Relaxed structures: AlMg on amorphous Al2O3

The learned potential PET-MAD made the oxide and the electrode by melting and quenching. DFT then relaxed the atoms toward forces of 0.1 eV/Å.

A periodic stack of oxide and electrode (Al89Mg30O87), relaxed in r2SCAN:
206
Lattice="10.5 0 0 0 10.5 0 0 0 28.2164" pbc="T T T"
O 8.739 2.641 0.055
O 0.69 6.94 0.229
Al 1.438 3.26 0.31
O 8.731 8.583 0.328
O 8.921 6.051 0.396
O 6.328 6.94 0.368
O 4.244 10.45 0.356
Al 8.296 10.393 0.384
Al 4.587 1.579 0.635
O 3.238 2.775 0.556
O 0.022 4.195 0.991
O 1.655 9.674 0.97
Al 5.017 6.01 1.065
O 0.824 1.726 1.296
Al 7.356 8.008 1.278
O 3.397 6.598 1.378
O 6.836 9.63 1.45
Al 10.35 5.872 1.567
Al 9.075 2.585 1.811
O 8.458 0.885 1.901
O 5.705 1.656 2.017
O 7.716 3.7 2.417
O 5.699 5.327 2.503
Al 6.84 0.324 2.726
Al 1.894 9.715 2.686
O 1.061 6.427 2.784
O 7.342 7.292 2.912
Al 7.595 5.413 3.033
Al 2.736 6.726 2.986
Al 0.885 1.527 3.083
Al 6.348 2.832 3.157
O 9.337 5.754 3.168
O 2.583 0.741 3.295
O 10.095 2.737 3.297
O 0.301 10.278 3.393
O 2.675 8.392 3.626
O 7.123 1.531 4.127
O 3.284 5.466 4.077
O 6.077 9.648 4.06
O 5.075 3.442 4.215
Al 5.106 5.238 4.189
Al 0.066 6.397 4.267
Al 6.613 7.971 4.361
O 7.032 5.053 4.71
O 1.333 2.212 4.934
Al 10.475 3.329 4.926
O 5.267 6.913 4.872
Al 0.007 9.725 5.045
Al 2.545 0.982 5.077
O 0.378 7.951 5.089
O 0.726 4.974 5.2
Al 2.375 8.465 5.464
O 4.215 1.228 5.6
Al 5.288 10.29 5.559
Al 2.489 5.197 5.717
O 1.66 10.073 5.73
Al 7.816 1.515 5.771
O 8.963 3.022 5.805
O 9.116 10.488 5.827
Al 4.862 2.877 5.882
O 7.525 8.01 5.879
O 4.125 9.04 6.029
Al 7.659 4.233 6.142
O 2.812 6.899 6.251
O 3.776 4.178 6.423
O 6.712 0.187 6.548
O 6.551 2.847 6.474
Al 4.552 7.371 6.451
Al 8.01 9.488 6.838
O 8.069 5.384 7.38
Al 7.394 7.018 7.498
O 5.626 7.034 7.756
O 8.208 8.434 8.22
Mg 3.717 4.009 8.475
Mg 6.154 1.816 8.989
Mg 8.863 4.501 9.121
Al 1.193 4.891 9.211
Mg 5.1 7.074 9.787
Mg 3.178 1.347 9.898
Al 8.763 1.307 9.947
Al 5.827 4.343 10.225
Mg 0.651 7.501 10.151
Mg 8.264 9.015 10.153
Al 5.365 9.875 10.236
Al 0.596 10.465 10.54
Al 0.373 2.755 10.651
Al 2.928 9.011 10.701
Al 7.721 6.211 11.035
Al 2.831 4.386 11.261
Al 10.492 5.22 11.723
Mg 8.016 3.389 11.781
Al 6.94 0.714 11.919
Al 4.921 2.739 12.297
Al 5.154 5.694 12.437
Mg 6.488 8.333 12.541
Mg 2.133 1.811 12.611
Al 4.382 0.003 12.709
Al 9.685 7.694 12.706
Mg 2.358 6.855 12.86
Al 1.587 9.611 12.959
Mg 9.458 0.114 13.107
Al 10.38 3.1 13.649
Al 7.824 5.739 13.618
Al 7.899 2.212 14.283
Mg 2.702 4.121 14.413
Al 5.864 4.018 14.521
Al 0.001 5.684 14.506
Al 6.485 10.332 14.593
Mg 5.388 6.845 15.112
Mg 0.399 8.546 15.173
Mg 3.508 9.229 15.154
Mg 1.313 1.046 15.317
Mg 4.368 1.688 15.366
Mg 8.081 8.026 15.423
Al 2.39 6.388 16.037
Mg 8.961 0.262 16.209
Al 7.663 5.189 16.175
Mg 9.878 3.241 16.621
Mg 6.895 2.462 16.814
Al 10.201 6.379 17.13
Mg 4.784 4.773 17.207
Mg 2.433 2.885 17.535
Mg 6.211 9.876 17.466
Al 3.345 0.131 17.591
Al 4.16 7.788 17.585
Al 1.614 8.531 17.642
Al 6.714 7.063 17.756
Al 0.608 0.663 18.032
Mg 2.057 5.705 18.739
Mg 9.424 8.555 18.751
Mg 8.163 4.508 18.886
Mg 8.413 1.185 19.071
Mg 5.094 1.865 19.068
Al 0.17 3.118 19.383
O 2.163 6.239 20.643
O 9.748 7.849 20.71
O 7.932 4.718 20.878
O 5.415 1.971 20.969
O 4.974 4.709 21.131
Al 0.707 7.022 21.389
O 6.811 7.253 21.429
Al 6.538 5.545 21.502
Al 6.567 0.693 21.586
Al 9.489 4.184 21.642
Al 3.523 5.635 21.629
Al 8.382 8.161 21.789
O 7.348 9.597 21.869
Al 5.645 3.194 22.242
O 0.085 5.544 22.247
Al 5.764 8.509 22.321
O 4.13 7.182 22.423
O 5.017 10.157 22.425
O 7.025 1.969 22.832
O 1.317 8.003 22.75
O 2.758 4.659 22.979
O 6.224 4.912 23.201
O 9.195 3.622 23.259
O 8.998 7.799 23.443
O 4.563 2.517 23.525
Al 4.315 0.661 23.643
Al 1.062 5.031 23.651
Al 2.803 7.413 23.707
O 6.326 7.907 23.884
O 2.643 1.101 24.122
Al 8.164 2.536 24.08
Al 2.899 3.099 24.114
Al 5.749 6.258 24.265
Al 0.103 7.866 24.289
O 1.213 3.483 24.5
O 1.344 6.521 24.613
O 3.129 8.935 24.688
O 0.319 9.644 24.829
O 4.138 6.574 24.943
Al 7.884 7.869 24.904
O 9.436 1.653 25.109
Al 1.969 10.253 25.057
O 5.224 0.658 25.191
O 7.897 9.652 25.358
Al 5.263 2.418 25.471
O 6.996 2.748 25.452
O 6.943 6.39 25.638
Al 0.064 2.967 25.734
O 3.784 3.398 25.669
Al 9.448 10.465 25.696
O 9.494 7.593 25.895
Al 4.15 8.037 25.9
Al 6.374 10.186 26.162
O 9.813 4.389 26.302
O 5.541 8.752 26.52
O 2.054 10.434 26.803
O 0.975 2.28 27.094
Al 6.497 5.806 27.199
Al 7.204 2.556 27.301
O 3.068 7.87 27.299
O 7.178 0.688 27.394
O 5.331 2.501 27.421
Al 3.808 3.83 27.392
O 9.796 0.068 27.454
O 7.292 4.353 27.552
Al 9.674 7.397 27.624
O 2.261 4.754 27.718
O 4.827 5.255 27.69
Al 9.075 4.382 27.843
Al 0.864 0.668 28.009
Al 2.964 9.515 28.013
Al 2.323 6.463 28.071

A periodic stack of oxide and electrode (Al89Mg30O87), relaxed in r2SCAN:
206
Lattice="10.5 0 0 0 10.5 0 0 0 27.8972" pbc="T T T"
O 10.118 0.922 0.049
O 7.3 2.458 0.327
O 2.609 1.677 0.507
O 7.035 7.536 0.503
O 2.369 9.785 0.558
Al 2.349 7.929 0.702
Al 8.441 1.178 0.825
O 4.277 7.979 0.91
Al 0.529 9.957 0.934
Al 7.069 4.159 1.142
O 0.428 3.178 1.21
O 5.264 3.574 1.166
Al 1.581 4.656 1.298
O 2.386 6.362 1.545
O 0.728 8.283 1.68
Al 2.737 0.592 1.958
O 0.047 5.395 2.033
O 6.682 5.623 2.245
Al 7.325 7.253 2.28
O 8.778 0.737 2.439
Al 9.854 3.813 2.426
O 1.01 0.41 2.494
O 8.114 3.763 2.517
Al 4.244 3.321 2.608
O 2.78 4.264 2.616
Al 4.594 8.324 2.623
Al 0.157 6.998 2.729
O 3.765 1.686 3.096
O 8.917 7.349 3.102
O 6.317 8.529 3.058
O 3.73 9.774 3.093
Al 2.818 5.937 3.196
Al 10.137 1.036 3.465
O 4.244 6.859 3.632
O 10.186 2.804 3.837
Al 7.003 4.606 3.827
O 5.25 3.965 3.958
O 1.409 6.6 4.03
Al 4.22 0.494 4.358
O 6.036 0.5 4.698
Al 6.559 9.292 4.709
O 9.319 5.286 4.825
O 6.917 6.227 4.765
Al 8.651 6.923 4.915
O 9.881 0.365 5.101
O 7.558 3.291 5.06
Al 5.249 6.726 5.149
Al 9.323 3.619 5.186
O 2.679 3.691 5.263
O 8.036 8.683 5.374
Al 4.349 3.919 5.549
O 5.232 8.46 5.583
Al 6.652 1.914 5.737
O 10.22 7.676 5.715
Al 1.265 6.797 5.806
O 3.579 0.174 6.019
Al 9.604 9.301 5.969
O 4.586 5.528 6.215
O 5.036 2.451 6.314
O 2.673 7.672 6.39
O 10.313 2.863 6.472
Al 1.534 3.576 6.55
Al 3.837 8.977 6.736
Al 9.594 1.234 6.774
O 7.815 1.37 6.92
O 1.208 5.341 6.864
Al 3.838 1.474 7.435
O 9.955 10.147 7.462
O 2.369 2.495 7.678
Mg 3.566 6.274 7.805
Mg 0.562 5.755 8.711
Mg 7.301 1.399 8.916
Al 4.41 8.598 9.359
Mg 9.841 9.942 9.406
Mg 2.119 2.798 9.667
Al 5.288 3.559 9.752
Al 6.189 6.615 9.858
Mg 7.991 4.463 9.997
Al 9.069 7.293 10.01
Al 4.582 0.721 10.083
Mg 1.591 8.042 10.423
Al 6.974 9.395 10.393
Mg 3.162 5.52 10.668
Mg 9.827 2.077 10.843
Al 1.936 0.407 11.201
Al 0.023 5.08 11.263
Mg 6.638 1.844 11.818
Al 3.8 2.762 11.92
Mg 4.803 7.872 12.028
Al 5.775 4.828 12.099
Mg 7.731 6.891 12.267
Mg 9.845 9.123 12.291
Al 8.458 3.892 12.765
Mg 1.106 3.208 12.997
Al 7.001 9.751 13.034
Mg 2.197 8.373 13.274
Mg 4.285 0.273 13.49
Al 9.078 1.191 13.558
Mg 3.23 5.369 13.598
Al 1.227 0.478 13.793
Mg 10.332 6.244 13.829
Al 5.364 3.041 14.279
Mg 6.781 5.532 14.686
Al 8.017 8.07 14.784
Mg 4.909 8.1 14.982
Al 6.885 0.839 15.215
Al 0 8.996 15.222
Al 2.859 2.226 15.315
Al 8.755 3.425 15.385
Al 1.077 4.338 15.75
Mg 1.936 7.009 15.861
Al 2.6 9.777 15.947
Al 0.177 1.705 15.992
Mg 4.239 5.133 16.324
Mg 9.364 6.099 16.719
Al 5.126 2.407 16.98
Al 8.181 9.492 16.968
Al 7.022 4.306 17.231
Mg 5.355 10.081 17.345
Mg 6.591 7.157 17.354
Al 0.189 10.228 17.65
Mg 8.168 1.713 17.833
Al 2.474 3.53 17.926
Al 3.832 7.666 17.863
Al 2.866 0.95 17.956
Mg 1.553 6.142 18.692
Mg 10.23 3.711 19.053
Mg 9.421 7.91 19.119
Al 2.011 9.066 19.121
Mg 4.656 4.958 19.205
Al 3.518 0.547 20.547
O 4.889 1.825 20.75
O 8.278 8.262 20.772
O 7.731 0.705 20.923
O 2.281 9.696 20.857
O 10.379 3.325 21.053
O 4.903 4.475 21.139
Al 9.083 2.042 21.169
O 10.181 0.627 21.329
O 4.914 9.968 21.442
Al 6.092 0.836 21.548
O 2.521 1.85 21.466
Al 8.851 9.84 21.497
Al 3.961 3.018 21.688
Al 7.654 7.106 21.911
O 5.817 7.166 21.909
Al 0.97 10.106 21.919
Al 1.318 3.039 21.994
O 7.523 5.28 22.226
O 2.554 4.29 22.29
Al 5.724 5.431 22.294
O 10.343 8.8 22.266
Al 4.878 8.578 22.485
O 8.604 2.538 22.956
O 6.32 1.372 23.195
O 8.4 10.048 23.222
Al 8.423 4.253 23.413
O 4.277 2.908 23.517
O 8.194 7.449 23.54
O 3.455 8.53 23.585
O 1.414 10.467 23.638
O 0.955 2.704 23.752
Al 3.462 4.44 23.789
Al 9.486 8.682 23.844
Al 7.978 1.09 24.014
O 5.011 5.369 23.956
O 5.827 8.922 23.966
O 9.833 4.887 24.292
Al 1.985 8.99 24.433
Al 5.35 1.93 24.615
Al 0.749 1.226 24.692
O 0.495 8.112 24.757
Al 7.123 8.116 24.81
Al 0.749 4.059 24.855
O 7.521 4.359 24.984
Al 4.429 9.415 25.02
O 9.588 0.814 25.148
O 2.327 4.913 25.058
O 4.29 0.668 25.245
O 6.882 1.125 25.508
Al 5.885 5.038 25.569
O 8.52 8.888 25.558
O 6.748 6.737 25.91
O 2.849 9.37 25.926
O 5.302 3.334 26.053
Al 9.003 4.602 26.072
O 1.687 1.447 26.156
O 10.421 3.517 26.353
Al 0.299 7.603 26.436
O 5.557 8.97 26.444
O 9.562 6.357 26.603
Al 9.258 10.239 26.58
Al 2.831 5.546 26.696
O 4.565 6.002 26.736
Al 6.308 0.062 26.807
Al 3.098 0.521 26.927
O 1.879 7.046 27.032
Al 7.96 6.653 27.223
O 10.427 9.079 27.3
Al 5.377 7.496 27.469
Al 1.067 2.453 27.601
Al 5.555 2.536 27.648
O 2.177 4.235 27.61
O 7.794 4.919 27.565
O 4.977 0.872 27.668
O 7.815 10.369 27.683

A periodic stack of oxide and electrode (Al89Mg30O87), relaxed in r2SCAN:
206
Lattice="10.5 0 0 0 10.5 0 0 0 28.5094" pbc="T T T"
O 8.667 8.685 0.075
O 0.953 1.054 0.345
O 6.406 0.389 0.357
O 8.613 2.228 0.526
O 6.068 7.77 0.463
Al 6.819 6.218 0.68
Al 7.004 9.221 0.688
Al 9.772 7.494 0.821
Al 10.152 1.818 1.247
Al 2.457 1.74 1.318
Al 3.769 6.391 1.27
O 5.312 5.354 1.36
Al 2.286 9.079 1.508
O 8.34 6.663 1.698
Al 7.461 1.251 1.777
O 0.792 8.008 1.768
O 3.454 3.092 2.005
O 6.366 2.542 2.249
O 3.572 7.996 2.234
O 2.61 0.181 2.292
Al 5.134 3.727 2.264
O 2.508 5.591 2.334
O 7.382 9.894 2.306
O 0.975 2.449 2.431
O 9.232 1.228 2.662
Al 1.378 6.782 3.046
Al 2.713 3.983 3.39
O 10.354 5.984 3.389
Al 8.616 6.339 3.378
Al 10.473 1.716 3.795
O 4.49 4.468 3.824
Al 2.654 0.58 4.03
Al 7.326 9.315 3.955
Al 3.973 8.198 4.058
O 8.288 4.798 4.213
O 8.448 7.858 4.283
O 5.85 8.343 4.264
O 2.035 7.756 4.377
O 3.123 2.217 4.481
O 0.955 0.463 4.653
O 1.644 4.69 4.706
O 3.733 9.883 4.724
Al 10.22 4.798 4.751
O 7.596 0.217 4.934
O 10.223 2.984 4.94
Al 4.657 5.291 5.354
O 4.203 6.972 5.413
O 6.035 2.777 5.535
Al 7.3 4.175 5.569
Al 4.275 2.525 5.796
O 6.298 5.633 5.894
Al 5.919 7.582 5.939
Al 7.231 1.459 6.049
Al 9 7.583 5.987
O 9.669 5.931 6.114
Al 1.629 7.804 6.131
O 10.449 8.578 6.207
Al 0.604 10.236 6.289
O 3.738 4.156 6.393
O 8.26 2.942 6.496
Al 2.049 4.708 6.457
Al 3.888 9.984 6.542
Al 10.031 2.682 6.731
O 7.487 8.056 6.771
O 2.19 9.444 6.771
O 4.242 1.166 6.914
O 5.198 8.913 7.013
O 10.175 0.955 7.126
O 1.748 6.338 7.054
O 0.729 3.861 7.239
O 7.038 0.611 7.6
Mg 0.022 5.638 8.027
Al 6.735 9.281 8.025
Mg 5.457 1.429 8.605
Mg 8.82 0.726 8.722
Al 6.092 3.987 10.048
Mg 9.252 3.517 10.153
Al 8.952 6.62 10.249
Mg 6.005 6.913 10.356
Al 7.929 9.194 10.486
Al 5.101 9.881 10.551
Al 4.067 2.313 10.781
Al 1.453 3.014 10.85
Al 3.572 5.003 11.075
Al 0.135 8.682 11.109
Al 10.071 0.88 11.346
Mg 3.167 7.774 11.319
Mg 2.367 0.119 11.435
Mg 7.279 1.568 11.528
Mg 0.724 5.644 11.697
Al 7.896 4.831 12.115
Al 5.499 3.65 12.656
Al 6.388 9.051 12.727
Al 8.792 7.382 12.873
Al 4.845 0.879 12.992
Al 5.76 6.426 13.106
Mg 2.714 3.086 13.273
Mg 10.002 3.128 13.351
Al 8.83 10.162 13.387
Al 1.151 8.158 13.528
Al 2.961 5.988 13.75
Mg 1.122 0.557 14.151
Mg 3.869 8.917 14.208
Mg 7.188 2.496 14.586
Al 0.239 5.793 14.65
Al 8.071 5.351 14.778
Mg 5.183 4.718 15.289
Al 6.288 10.391 15.266
Al 9.519 8.334 15.368
Mg 6.491 7.694 15.485
Mg 3.865 1.502 15.633
Mg 2.226 4.115 15.857
Mg 9.021 0.673 15.983
Al 1.704 8.919 16.114
Al 9.959 3.575 16.334
Al 3.451 6.772 16.416
Al 1.214 1.077 16.981
Al 7.362 4.09 17.14
Mg 4.442 9.368 17.271
Mg 6.273 1.588 17.523
Mg 0.844 6.436 17.54
Mg 8.468 6.718 17.473
Al 10.13 9.253 17.812
Mg 4.441 4.008 17.903
Al 5.676 6.638 17.899
Mg 7.324 9.366 18.117
Al 1.399 3.565 18.365
Mg 3.484 1.394 18.608
Mg 9.416 1.72 18.598
Al 9.494 4.593 18.874
Mg 2.079 9.235 19.145
Mg 3.253 6.237 19.508
Mg 6.727 4.987 19.885
O 9.146 1.286 20.46
Al 8.439 10.122 20.883
O 6.722 3.397 21.226
O 2.375 9.582 21.252
Al 8.092 2.284 21.415
O 3.211 6.595 21.544
O 10.132 9.556 21.46
O 6.947 6.044 21.618
O 4.617 1.405 21.81
O 7.277 0.716 21.94
O 1.305 1.834 21.948
O 5.196 8.851 21.854
O 9.841 6.365 22.022
Al 3.425 8.341 21.953
Al 1.016 10.48 21.963
O 3.627 3.724 22.121
Al 8.469 5.247 22.146
O 8.011 8.607 22.144
Al 5.326 3.051 22.162
Al 6.548 7.66 22.209
Al 5.691 0.051 22.349
Al 3.028 2.028 22.317
O 9.174 3.496 22.276
Al 9.705 8.084 22.349
Al 2.899 5.267 22.696
Al 0.349 3.186 22.803
O 1.188 4.797 23.08
O 3.135 8.219 23.713
O 1.02 10.265 23.701
O 5.553 3.015 23.926
O 8.53 5.623 23.947
Al 10.396 5.997 23.889
O 0.211 7.779 23.867
O 3.085 1.572 24.02
O 6.137 7.442 23.968
O 5.46 0.096 24.091
O 3.902 5.583 24.189
O 0.44 2.572 24.453
Al 4.419 7.285 24.588
Al 1.572 8.727 24.666
Al 1.583 1.032 24.825
Al 4.689 1.637 24.867
Al 4.992 4.351 25.031
Al 7.318 6.449 24.974
O 0.189 5.396 25.617
O 6.133 5.428 25.678
Al 5.724 9.744 25.667
O 2.194 10.023 25.83
O 4.052 3.139 25.891
Al 0.393 3.515 26.013
O 1.962 7.433 26.013
O 4.584 8.339 26.048
O 8.502 7.074 26.184
O 7.301 9.486 26.211
O 4.99 0.694 26.384
O 1.457 1.822 26.488
O 10.28 9.702 26.713
O 9.327 3.735 26.837
Al 8.777 8.837 26.77
Al 9.235 5.604 26.97
Al 2.84 2.835 27.085
O 1.773 4.248 27.13
Al 1.511 6.056 27.094
Al 3.115 8.266 27.094
Al 1.208 0.013 27.327
O 6.313 2.869 27.581
Al 5.383 1.475 27.915
Al 7.898 3.39 27.886
O 7.82 5.19 28.139
O 10.465 6.402 28.068
O 3.015 6.72 28.173
O 2.402 9.387 28.293
O 3.583 1.845 28.355

A periodic stack of oxide and electrode (Al89Mg30O87), relaxed in r2SCAN:
206
Lattice="10.5 0 0 0 10.5 0 0 0 27.732" pbc="T T T"
O 7.96 3.026 0.067
O 8.197 0.229 0.279
Al 4.875 4.985 0.464
Al 7.68 6.875 0.52
O 5.313 3.187 0.599
O 5.938 6.361 0.682
O 3.22 5.022 1.14
O 4.423 0.608 1.176
O 3.751 8.328 1.417
Al 2.833 10.022 1.396
Al 0.621 1.954 1.464
Al 6.886 2.973 1.48
O 7.255 8.321 1.551
O 0.996 6.303 1.872
Al 5.492 7.977 1.861
Al 8.496 0.445 1.975
O 1.995 0.974 2.039
O 1.423 3.362 2.022
Al 2.347 7.472 2.158
O 6.949 1.354 2.342
O 9.708 1.672 2.546
O 8.434 6.367 2.514
O 1.577 9.021 2.461
O 9.317 9.545 2.609
Al 5.337 0.66 2.685
O 6.808 4.159 2.678
Al 2.1 4.897 2.688
Al 10.172 6.134 3.043
Al 8.304 8.191 3.059
O 5.529 9.463 3.087
Al 2.58 2.22 3.237
O 5.722 6.836 3.277
Al 7.04 5.609 3.509
O 2.992 6.473 3.472
O 3.138 3.851 3.733
O 4.219 1.501 3.773
Al 0.345 9.165 3.812
O 0.539 4.938 3.975
O 9.864 7.593 4.049
Al 10.12 1.618 4.299
O 1.363 1.846 4.521
Al 4.429 6.683 4.476
O 7.555 8.362 4.713
Al 5.968 9.144 4.79
O 10.052 10.441 4.842
O 7.685 5.733 5.168
O 1.522 8.638 5.151
Al 3.641 4.225 5.346
O 5.082 5.226 5.293
O 6.072 0.32 5.363
O 8.944 2.261 5.446
O 4.479 8.258 5.361
Al 4.636 1.484 5.586
Al 0.828 4.908 5.718
Al 8.755 7.19 5.731
Al 7.37 1.487 5.918
O 6.12 2.745 5.912
O 3.267 0.318 6.065
Al 3.004 9.085 6.072
O 2.494 5.244 6.192
Al 1.876 1.643 6.253
O 3.413 2.729 6.266
O 10.376 6.27 6.294
Al 6.62 4.563 6.377
O 0.695 3.352 6.569
Al 0.767 7.781 6.574
Al 9.758 10.322 6.632
O 9.667 8.556 6.73
O 8.165 0.459 7.109
O 0.724 0.661 7.223
Al 9.561 2.96 7.209
O 8.244 4.165 7.158
O 2.245 8.19 7.45
Mg 2.789 4.178 7.959
Al 8.162 4.925 8.849
Mg 7.155 10.436 8.778
Mg 5.646 7.4 8.887
Al 5.494 4.464 9.051
Al 2.759 8.125 9.231
Mg 1.225 0.678 9.405
Mg 8.561 7.824 9.486
Al 4.501 10.085 9.535
Al 9.654 2.841 9.789
Al 4.207 2.18 9.997
Al 3.501 5.775 10.223
Al 1.814 3.505 10.404
Al 6.977 2.613 10.47
Mg 0.05 5.755 10.505
Al 0.565 8.669 10.656
Mg 8.882 0.287 11.043
Mg 7.006 5.831 11.278
Mg 6.299 8.806 11.488
Mg 3.174 9.36 11.778
Al 10.431 2.685 12.251
Mg 4.946 3.895 12.263
Al 2.678 1.979 12.37
Mg 9.074 7.964 12.502
Al 4.213 6.596 12.577
Al 0.624 10.419 12.723
Mg 5.607 0.981 12.839
Al 7.815 3.438 12.932
Al 2.13 4.721 12.873
Al 9.82 5.269 13.234
Mg 1.507 7.611 13.756
Al 8.836 1.018 13.906
Mg 6.595 5.965 14.248
Al 4.635 8.658 14.151
Al 7.25 9.285 14.281
Al 2.815 0.119 14.36
Al 0.892 2.178 14.725
Mg 3.749 3.083 14.917
Al 6.589 2.673 15.213
Al 1.048 4.954 15.391
Mg 9.191 7.194 15.361
Al 8.786 4.254 15.522
Mg 3.745 6.192 15.454
Mg 0.289 9.856 15.612
Al 5.192 0.279 15.833
Al 3.241 8.992 16.499
Mg 7.939 0.319 16.553
Mg 6.287 8.077 16.736
Mg 2.463 1.253 17.011
Mg 1.21 7.232 17.04
Mg 6.09 4.941 17.081
Al 0.245 3.151 17.193
Al 5.174 2.287 17.559
Mg 2.907 4.239 17.59
Al 8.092 2.918 17.68
Al 9.221 8.612 17.766
Mg 9.077 5.662 18.007
Mg 10.203 0.684 18.508
Mg 4.273 10.187 18.99
Mg 7.034 0.782 19.424
Mg 6.892 8.075 19.846
O 9.477 5.984 19.917
Al 9.91 7.726 20.209
O 0.068 0.538 20.535
O 2.994 0.252 20.665
O 1.045 8.249 21.04
O 7.824 1.598 21.136
Al 9.252 4.767 21.133
Al 1.398 10.023 21.078
O 8.534 8.283 21.212
O 10.217 3.255 21.431
Al 9.54 1.583 21.483
O 7.507 4.317 21.456
Al 3.69 1.614 21.56
O 5.053 2.814 21.588
O 0.95 5.657 21.822
Al 6.779 2.775 21.921
O 6.219 7.207 21.878
O 2.682 3.061 21.98
Al 1.21 3.96 22.156
Al 1.995 7.056 22.207
O 3.463 5.75 22.441
O 3.492 8.199 22.522
Al 4.171 4.104 22.576
Al 7.272 5.733 22.648
Al 7.496 8.362 22.606
O 9.069 5.625 22.679
Al 4.744 6.904 22.936
O 1.569 10.313 22.882
O 4.11 0.78 23.169
O 9.507 1.018 23.236
O 5.743 5.009 23.224
Al 3.232 9.74 23.316
O 7.061 9.822 23.326
O 6.666 2.068 23.657
Al 10.462 5.856 23.723
Al 7.828 0.713 23.93
O 0.827 4.245 23.853
O 7.632 7.146 23.898
O 1.088 7.311 23.867
Al 0.499 0.554 24.087
Al 4.977 1.837 24.34
O 4.285 3.457 24.306
O 5.09 6.815 24.767
O 3.125 9.172 25
O 1.139 1.893 25.094
Al 5.117 4.943 25.062
Al 0.357 3.511 25.347
O 9.691 5.517 25.343
Al 1.426 8.376 25.336
Al 6.8 6.982 25.402
O 0.632 9.99 25.48
O 8.014 0.469 25.673
O 9.208 2.996 25.736
O 6.815 5.161 25.843
O 4.657 1.139 25.968
Al 4.109 9.882 26.305
Al 8.35 4.427 26.471
Al 1.454 0.917 26.593
O 4.116 4.806 26.569
O 1.032 7.408 26.701
O 7.706 7.872 26.67
O 1.012 4.485 26.761
Al 0.028 6.035 26.836
O 5.628 9.335 26.841
Al 7.337 9.667 26.832
Al 8.787 1.623 26.917
O 2.676 2.4 27.32
O 2.623 10.224 27.326
Al 2.6 4.178 27.391
O 0.056 1.453 27.601
Al 4.327 1.854 27.626
O 8.946 5.697 27.704
